Relaxed surfaces of Pb3Hf5Si8O32 (P-4m2)

Miller indices refer to the conventional cell with roughly a = 6.6 Å, c = 12.1 Å. A slab's termination, or an adsorbate's site, needn't be the most stable one. Unless it was free, the lattice is the bulk crystal's, which may come from another functional.

A (100) slab (10 Hf, 64 O, 6 Pb and 16 Si atoms), relaxed in r2SCAN+rVV10 with the first 40 atoms held:
96
Lattice="6.6087 0 0 0 12.0818 0 0 0 27.3849" pbc="T T F"
Pb 0 0 12.027
O 2.103 0.462 12.027
O 4.505 0.462 12.027
Si 3.304 1.568 12.027
Si 0 3.073 12.027
O 1.219 4.14 12.027
O 5.389 4.14 12.027
Hf 3.304 4.554 12.027
Hf 0 6.041 12.027
O 2.084 6.449 12.027
O 4.525 6.449 12.027
Si 3.304 7.523 12.027
Si 0 9.009 12.027
O 1.208 10.099 12.027
O 5.401 10.099 12.027
Pb 3.304 10.557 12.027
O 0 1.983 13.235
O 3.304 2.642 13.244
O 0 7.941 13.246
O 3.304 8.564 13.276
O 3.304 4.97 14.109
O 0 5.632 14.111
O 0 11.619 14.13
O 3.304 10.952 14.156
Si 3.304 0 15.331
O 2.129 1.13 15.331
O 4.48 1.13 15.331
Pb 0 1.525 15.331
Hf 3.304 3.067 15.331
O 1.249 3.518 15.331
O 5.36 3.518 15.331
Si 0 4.558 15.331
Si 3.304 6.041 15.331
O 2.082 7.112 15.331
O 4.527 7.112 15.331
Hf 0 7.528 15.331
Hf 3.304 9.015 15.331
O 1.217 9.44 15.331
O 5.392 9.44 15.331
Si 0 10.514 15.331
O 0 11.698 7.479
O 3.304 4.801 7.562
O 0 5.799 7.563
O 3.304 10.8 7.55
O 2.165 1.152 8.575
O 4.444 1.152 8.575
O 1.217 3.467 8.604
O 5.391 3.467 8.604
Si 0 4.586 8.619
Si 3.304 6.008 8.622
O 2.115 7.151 8.607
O 4.493 7.151 8.607
O 1.191 9.395 8.605
O 5.418 9.395 8.605
Si 0 10.536 8.619
Si 3.304 12.023 8.588
Pb 0 1.429 8.703
Hf 3.304 3.128 8.785
Hf 0 7.459 8.785
Hf 3.304 9.083 8.778
O 3.304 10.987 9.904
O 0 11.551 9.931
O 3.304 5.02 9.966
O 0 5.572 9.963
O 0 1.981 10.808
O 3.304 2.658 10.812
O 0 7.92 10.814
O 3.304 8.577 10.776
O 3.304 4.947 16.545
O 0 5.657 16.543
O 3.304 10.953 16.518
O 0 11.613 16.55
O 0 2.045 17.42
O 3.304 2.586 17.398
O 0 8.01 17.405
O 3.304 8.49 17.352
Hf 3.304 4.488 18.563
Hf 0 6.096 18.565
Pb 3.304 10.479 18.634
Pb 0 0.088 18.653
Si 3.304 1.609 18.743
Si 0 3.044 18.738
O 1.189 4.18 18.745
O 5.419 4.18 18.745
O 2.114 6.401 18.727
O 4.494 6.401 18.727
Si 3.304 7.538 18.696
O 2.14 0.427 18.775
O 4.469 0.427 18.775
Si 0 8.969 18.762
O 1.167 10.148 18.813
O 5.442 10.148 18.813
O 3.304 2.818 19.797
O 0 7.75 19.806
O 3.304 8.686 19.846
O 0 1.889 19.882

A (112) slab (15 Hf, 96 O, 9 Pb and 24 Si atoms), relaxed in r2SCAN+rVV10 with the first 86 atoms held:
144
Lattice="9.3461 0 0 0 15.2748 0 0 0 30.5738" pbc="T T F"
O 1.476 9.69 12.04
O 0.862 1.09 12.072
O 5.527 8.788 12.128
O 3.197 2.651 12.503
Si 2.337 4.027 12.48
Pb 7.01 4.061 12.506
O 3.186 5.421 12.484
Hf 2.337 11.728 12.529
Si 7.01 11.732 12.532
O 7.872 13.11 12.506
O 7.893 10.368 12.594
O 0.831 7.082 12.939
O 5.538 14.652 12.93
O 1.474 13.756 13.006
O 6.16 6.153 13.05
O 8.484 0.035 13.435
Si 0 1.407 13.407
Hf 4.673 1.412 13.41
O 8.492 2.792 13.398
O 3.811 10.499 13.442
O 3.819 7.743 13.479
Hf 0 9.123 13.467
Si 4.673 9.127 13.471
O 1.487 4.382 13.828
O 5.504 3.453 13.938
O 0.865 11.157 13.948
O 6.147 12.054 13.871
O 3.22 0.166 14.284
Si 2.337 14.077 14.346
Hf 7.01 14.081 14.349
O 7.859 5.113 14.394
Pb 2.337 6.474 14.372
Si 7.01 6.507 14.398
O 7.87 7.884 14.375
O 3.199 12.7 14.371
O 0.854 1.747 14.749
O 6.149 0.845 14.838
O 5.535 9.444 14.806
O 1.453 8.59 14.892
O 3.842 2.435 15.253
Pb 0 3.838 15.287
Si 4.673 3.838 15.287
O 3.842 5.24 15.321
O 8.482 10.099 15.316
Si 0 11.475 15.287
Hf 4.673 11.475 15.287
O 8.482 12.851 15.258
O 6.149 6.831 15.736
O 1.453 14.36 15.681
O 0.854 5.928 15.824
O 5.535 13.506 15.768
Pb 2.337 1.202 16.202
Si 7.01 1.168 16.176
O 7.859 2.562 16.18
Si 2.337 8.873 16.228
Hf 7.01 8.869 16.225
O 3.199 10.25 16.203
O 7.87 15.066 16.199
O 3.22 7.509 16.29
O 5.504 4.223 16.636
O 0.865 11.793 16.626
O 1.487 3.294 16.746
O 6.147 10.896 16.703
O 8.484 7.64 17.138
O 3.811 12.451 17.132
Hf 0 13.827 17.107
Si 4.673 13.823 17.103
O 3.819 15.208 17.094
O 8.492 4.883 17.176
Si 0 6.268 17.167
Hf 4.673 6.263 17.163
O 6.16 1.523 17.524
O 0.831 0.593 17.634
O 5.538 8.298 17.644
O 1.474 9.194 17.568
Hf 2.337 11.222 18.045
Si 7.01 11.218 18.042
O 7.893 12.582 17.98
O 3.186 2.254 18.09
Si 2.337 3.648 18.094
Pb 7.01 3.614 18.068
O 3.197 5.024 18.071
O 7.872 9.841 18.067
O 5.527 14.162 18.446
O 0.862 6.585 18.502
O 1.476 13.26 18.534
O 1.162 14.157 7.876
O 1.026 12.709 8.165
O 2.781 0.991 8.862
O 3.448 13.497 8.913
Si 2.355 14.697 8.926
O 0.847 9.922 9.273
O 9.035 10.82 9.448
Si 0.228 12.406 9.586
Hf 4.554 12.277 10.017
O 8.536 13.556 9.951
O 1.311 7.011 10.187
O 2.409 8.037 10.216
O 5.614 13.985 10.284
O 1.617 14.855 10.397
Si 1.94 9.594 10.509
O 3.186 10.697 10.479
Pb 7.044 9.263 10.561
Hf 2.327 1.659 10.779
O 1.674 3.548 11.026
O 1.057 12.347 11.009
O 8.692 5.52 11.206
O 6.096 11.523 11.169
O 4.064 0.638 11.481
Pb 4.699 6.689 11.454
Si 0.163 6.818 11.462
Si 4.776 14.441 11.542
O 8.668 8.232 11.582
O 3.76 13.106 11.673
Hf 0.059 14.267 11.671
Hf 0.059 8.683 18.902
O 3.76 9.844 18.901
Si 4.776 8.509 19.032
O 8.668 14.718 18.992
Si 0.163 0.858 19.112
Pb 4.699 0.986 19.12
O 4.064 7.038 19.093
O 8.692 2.155 19.368
O 6.096 11.427 19.405
O 1.674 4.128 19.548
O 1.057 10.604 19.565
Hf 2.327 6.016 19.795
Pb 7.044 13.687 20.013
O 3.186 12.253 20.095
Si 1.94 13.356 20.065
O 1.617 8.095 20.177
O 5.614 8.965 20.29
O 1.311 0.665 20.387
O 2.409 14.913 20.358
O 8.536 9.394 20.623
Hf 4.554 10.674 20.557
Si 0.228 10.544 20.988
O 9.035 12.13 21.126
O 0.847 13.028 21.301
Si 2.355 8.254 21.647
O 2.781 6.684 21.712
O 3.448 9.453 21.661
O 1.026 10.241 22.408
O 1.162 8.793 22.697

A (110) slab (15 Hf, 96 O, 9 Pb and 24 Si atoms), relaxed in r2SCAN+rVV10 with the first 48 atoms held:
144
Lattice="9.3461 0 0 0 12.0818 0 0 0 28.4305" pbc="T T F"
O 3.842 1.13 12.206
O 0.854 1.983 12.183
O 8.484 4.14 12.175
O 5.538 4.97 12.173
O 3.808 7.112 12.173
O 0.862 7.941 12.175
O 8.492 10.099 12.183
O 5.504 10.952 12.206
Pb 0 0 13.038
Si 4.673 0 13.038
Si 0 3.073 13.038
Hf 4.673 3.067 13.038
Hf 0 6.041 13.038
Si 4.673 6.041 13.038
Si 0 9.009 13.038
Hf 4.673 9.015 13.038
O 5.504 1.13 13.869
O 8.492 1.983 13.892
O 0.862 4.14 13.9
O 3.808 4.97 13.902
O 5.538 7.112 13.902
O 8.484 7.941 13.9
O 0.854 10.099 13.892
O 3.842 10.952 13.869
O 1.487 0.462 14.525
O 3.197 2.642 14.514
O 6.126 3.518 14.491
O 7.872 5.632 14.511
O 1.474 6.449 14.511
O 3.22 8.564 14.491
O 6.149 9.44 14.514
O 7.859 11.619 14.525
Pb 7.01 1.525 15.374
Si 2.337 1.568 15.374
Hf 2.337 4.554 15.374
Si 7.01 4.558 15.374
Si 2.337 7.523 15.374
Hf 7.01 7.528 15.374
Si 7.01 10.514 15.374
Pb 2.337 10.557 15.374
O 3.186 0.462 16.223
O 1.476 2.642 16.235
O 6.147 5.632 16.237
O 3.199 6.449 16.237
O 7.87 9.44 16.235
O 6.16 11.619 16.223
O 7.893 3.518 16.257
O 1.453 8.564 16.257
O 5.353 1.838 7.339
O 3.993 10.244 7.339
O 4.085 4.397 7.42
O 0.575 4.72 7.44
O 8.771 7.362 7.44
O 5.261 7.685 7.42
O 8.696 1.306 7.467
O 0.65 10.776 7.467
Si 0 0 8.216
Si 4.665 3.09 8.217
Si 0 6.041 8.235
Si 4.681 8.992 8.217
Pb 4.673 0 8.268
Hf 9.326 3.049 8.488
Hf 4.673 6.041 8.505
Hf 0.02 9.033 8.488
O 0.931 1.081 9.135
O 3.661 2.062 9.051
O 5.686 10.02 9.051
O 8.415 11.001 9.135
O 5.618 4.042 9.203
O 8.361 5.068 9.189
O 0.985 7.014 9.189
O 3.728 8.04 9.203
O 6.091 0.5 9.837
O 1.406 3.534 9.849
O 7.94 8.548 9.849
O 3.255 11.582 9.837
O 7.875 2.651 9.873
O 3.216 5.631 9.877
O 6.13 6.451 9.877
O 1.471 9.431 9.873
Pb 2.361 1.503 10.677
Si 6.977 1.562 10.7
Si 2.326 4.552 10.723
Hf 7.01 4.552 10.708
Hf 2.336 7.53 10.708
Si 7.02 7.53 10.723
Si 2.369 10.52 10.7
Pb 6.985 10.579 10.677
O 7.838 0.466 11.541
O 1.508 11.615 11.541
O 6.146 2.639 11.578
O 3.224 3.505 11.572
O 1.482 5.625 11.589
O 7.864 6.457 11.589
O 6.122 8.576 11.572
O 3.2 9.443 11.578
O 3.808 4.13 16.834
O 0.853 4.969 16.803
O 8.493 7.113 16.803
O 5.538 7.951 16.834
O 8.528 1.125 16.883
O 5.52 1.971 16.887
O 3.826 10.111 16.887
O 0.818 10.957 16.883
Si 0 0 17.727
Hf 0.016 3.061 17.707
Si 4.637 3.058 17.717
Si 0 6.041 17.655
Hf 4.673 6.041 17.698
Si 4.709 9.024 17.717
Hf 9.33 9.021 17.707
Pb 4.673 0 17.751
O 0.868 1.119 18.55
O 5.535 4.147 18.539
O 8.435 4.988 18.5
O 0.911 7.094 18.5
O 3.811 7.935 18.539
O 8.478 10.963 18.55
O 3.751 2.001 18.579
O 5.595 10.08 18.579
O 7.952 2.577 19.201
O 1.307 3.671 19.185
O 3.305 5.539 19.228
O 6.041 6.543 19.228
O 8.039 8.411 19.185
O 1.394 9.504 19.201
O 6.029 0.542 19.353
O 3.317 11.54 19.353
Hf 7.009 4.563 19.895
Hf 2.337 7.519 19.895
Pb 2.31 1.459 20.111
Si 2.279 4.579 20.137
Si 7.068 7.503 20.137
Pb 7.036 10.623 20.111
Si 7.015 1.612 20.182
Si 2.331 10.469 20.182
O 7.745 0.375 21.037
O 6.406 2.905 20.977
O 2.883 3.296 21.046
O 1.712 5.878 20.96
O 7.634 6.204 20.96
O 6.463 8.786 21.046
O 2.94 9.177 20.977
O 1.601 11.707 21.037

A (201) slab (20 Hf, 128 O, 12 Pb and 32 Si atoms), relaxed in r2SCAN+rVV10 with the first 88 atoms held:
192
Lattice="6.6087 0 0 0 25.051 0 0 0 29.4278" pbc="T T F"
Si 3.304 11.422 11.743
Pb 0 23.907 11.732
Hf 3.304 0.343 12.138
Si 0 12.874 12.14
O 0 17.892 12.248
O 3.304 21.036 12.165
O 1.249 0.778 12.257
O 5.36 0.778 12.257
O 1.219 13.904 12.422
O 5.389 13.904 12.422
O 3.304 18.501 12.384
O 0 21.673 12.366
Si 0 1.782 12.532
Hf 3.304 14.303 12.531
Si 3.304 3.212 12.923
Hf 0 15.737 12.923
O 0 11.504 13.018
O 2.084 16.131 13.031
O 4.525 16.131 13.031
O 3.304 8.259 13.085
O 2.082 4.245 13.206
O 4.527 4.245 13.206
O 0 8.909 13.236
O 3.304 12.138 13.2
Hf 0 4.646 13.315
Si 3.304 17.167 13.314
Hf 3.304 6.08 13.708
Si 0 18.6 13.706
O 3.304 1.856 13.82
O 1.217 6.49 13.82
O 5.392 6.49 13.82
O 0 23.795 13.875
O 0 2.496 13.992
O 1.208 19.652 13.994
O 5.401 19.652 13.994
O 3.304 24.434 14.04
Si 0 7.527 14.103
Pb 3.304 20.093 14.114
Si 3.304 9.039 14.517
Pb 0 21.564 14.517
O 3.304 14.155 14.648
O 0 17.249 14.6
O 2.103 22.01 14.639
O 4.505 22.01 14.639
O 2.129 10.128 14.815
O 4.48 10.128 14.815
O 0 14.793 14.826
O 3.304 17.842 14.794
Pb 0 10.51 14.919
Si 3.304 23.076 14.93
Hf 3.304 11.997 15.326
Si 0 24.528 15.327
O 0 4.495 15.436
O 3.304 7.639 15.352
O 1.249 12.432 15.445
O 5.36 12.432 15.445
O 1.219 0.507 15.609
O 5.389 0.507 15.609
O 3.304 5.104 15.571
O 0 8.276 15.553
Hf 3.304 0.906 15.718
Si 0 13.436 15.719
Hf 0 2.34 16.11
Si 3.304 14.866 16.11
O 2.084 2.734 16.218
O 4.525 2.734 16.218
O 0 23.158 16.205
O 3.304 19.913 16.272
O 2.082 15.898 16.393
O 4.527 15.898 16.393
O 0 20.563 16.423
O 3.304 23.792 16.388
Si 3.304 3.77 16.501
Hf 0 16.3 16.503
Si 0 5.203 16.893
Hf 3.304 17.734 16.895
O 3.304 13.51 17.007
O 1.217 18.144 17.007
O 5.392 18.144 17.007
O 0 10.398 17.062
O 1.208 6.255 17.181
O 5.401 6.255 17.181
O 3.304 11.037 17.227
O 0 14.15 17.18
Pb 3.304 6.696 17.302
Si 0 19.18 17.29
Pb 0 8.167 17.704
Si 3.304 20.692 17.704
O 0 0.705 7.404
O 3.304 1.286 7.806
Pb 0 23.787 8.247
O 2.082 23.779 8.159
O 4.526 23.779 8.159
O 3.304 15.959 8.287
Si 3.304 24.854 8.469
O 0 16.687 8.594
Si 0 1.421 8.839
O 1.313 14.268 9.002
O 5.296 14.268 9.002
O 1.199 2.47 9.139
O 5.41 2.47 9.139
O 0 6.109 9.053
Hf 3.304 14.143 9.161
O 3.304 7.01 9.274
Si 0 15.187 9.255
Hf 3.304 2.584 9.4
Si 3.304 16.782 9.642
Hf 0 4.201 9.839
O 2.11 4.531 9.77
O 4.499 4.531 9.77
O 0 0.132 9.888
O 2.106 17.83 9.925
O 4.503 17.83 9.925
O 3.304 21.545 9.875
O 3.304 0.445 10.031
O 0 22.37 9.973
Si 3.304 5.592 10.079
Hf 0 17.95 10.175
Si 0 6.983 10.392
O 1.196 19.928 10.544
O 5.412 19.928 10.544
O 1.168 8.13 10.646
O 5.441 8.13 10.646
Hf 3.304 19.587 10.608
O 0 12.081 10.691
O 3.304 15.464 10.704
O 3.304 12.804 10.835
O 0 15.852 10.827
Pb 3.304 8.361 10.937
Si 0 20.979 10.858
Si 3.304 22.414 11.226
Pb 0 9.999 11.343
O 2.135 10.342 11.376
O 4.474 10.342 11.376
O 3.304 2.486 11.465
O 0 5.705 11.452
O 3.304 6.152 11.63
O 2.131 23.511 11.597
O 4.477 23.511 11.597
O 0 3.173 11.659
O 3.304 0.759 17.82
O 0 3.818 17.766
O 2.104 8.629 17.871
O 4.505 8.629 17.871
O 0 1.296 17.967
O 3.304 4.429 17.984
O 2.156 21.791 18.079
O 4.452 21.791 18.079
Pb 0 22.075 18.095
Si 3.304 9.702 18.214
Hf 3.304 23.713 18.452
Si 0 11.071 18.579
O 0 16.22 18.607
O 3.304 19.282 18.57
O 3.304 16.546 18.685
O 0 19.987 18.734
O 1.215 23.968 18.736
O 5.393 23.968 18.736
Hf 3.304 12.467 18.814
O 1.192 12.129 18.883
O 5.417 12.129 18.883
Si 0 25.047 19.01
Hf 0 14.087 19.243
Si 3.304 1.346 19.379
O 3.304 6.486 19.442
O 0 6.857 19.546
O 0 9.688 19.474
O 2.102 14.216 19.483
O 4.507 14.216 19.483
Hf 0 2.764 19.588
O 3.304 10.554 19.576
O 2.111 2.417 19.672
O 4.497 2.417 19.672
Si 3.304 15.269 19.754
Hf 3.304 4.355 20.031
O 3.304 24.953 20.087
Si 0 16.87 20.168
O 1.199 4.499 20.284
O 5.409 4.499 20.284
O 0 0.858 20.36
Pb 3.304 17.946 20.354
O 1.224 17.941 20.477
O 5.384 17.941 20.477
Si 0 5.552 20.581
O 0 15.388 20.834
Si 3.304 7.18 20.995
Pb 0 8.239 21.188
O 3.304 15.986 21.188
O 2.083 8.254 21.291
O 4.526 8.254 21.291
O 3.304 5.688 21.633
O 0 6.264 22.02
